Relaxed structures: Ir(111) on Nb2O5(110) (B-type pentoxide structure)

The metal film is strained to fit the substrate, and the learned potential PET-MAD placed it. DFT then relaxed the substrate's upper half and the film's two nearest planes, with the rest of the film rigid.

The substrate's slab alone (8 Nb and 20 O atoms), relaxed in r2SCAN+rVV10:
28
Lattice="5.5486 0 0 -1.6601 6.6307 0 0 0 28.231" pbc="T T F"
O -0.349 4.59 5.5
O 0.239 0.98 5.635
Nb 0.198 2.82 6.123
O 2.701 0.565 6.574
O 1.877 3.055 6.653
Nb -0.657 6.073 6.728
O 4.564 2.692 7.504
O 3.436 5.454 7.614
Nb 2.927 1.779 7.975
O 0.596 5.135 8.111
O 1.062 0.92 8.455
O 3.86 0.566 9.093
O 2.501 3.235 9.247
Nb 2.033 5.09 9.238
Nb 0.161 1.072 10.203
O -0.207 2.877 10.216
O 3.902 5.551 10.235
O 1.152 5.213 10.954
O 1.628 0.997 11.316
Nb -0.715 4.404 11.419
O 4.346 0.672 11.787
O 3.212 3.457 11.886
Nb 2.87 0.073 12.669
O 0.334 3.102 12.764
O -0.51 5.585 12.83
Nb 2.019 3.324 13.265
O 1.967 5.168 13.756
O 2.572 1.555 13.894

The strained film alone (24 Ir atoms), relaxed in r2SCAN+rVV10:
24
Lattice="5.5486 0 0 -1.6601 6.6307 0 0 0 28.231" pbc="T T F"
Ir -0.473 1.972 16.19
Ir 2.302 1.972 16.19
Ir 0.824 4.182 16.19
Ir 3.598 4.182 16.19
Ir -0.655 6.392 16.19
Ir 2.12 6.392 16.19
Ir 2.386 0.46 18.39
Ir 5.16 0.46 18.39
Ir 0.907 2.67 18.39
Ir 3.682 2.67 18.39
Ir -0.571 4.88 18.39
Ir 2.204 4.88 18.39
Ir 0.983 1.165 20.582
Ir 3.757 1.165 20.582
Ir -0.495 3.375 20.582
Ir 2.279 3.375 20.582
Ir 0.801 5.585 20.582
Ir 3.575 5.585 20.582
Ir -0.435 1.902 22.795
Ir 2.339 1.902 22.795
Ir 0.861 4.112 22.795
Ir 3.636 4.112 22.795
Ir -0.617 6.322 22.795
Ir 2.158 6.322 22.795
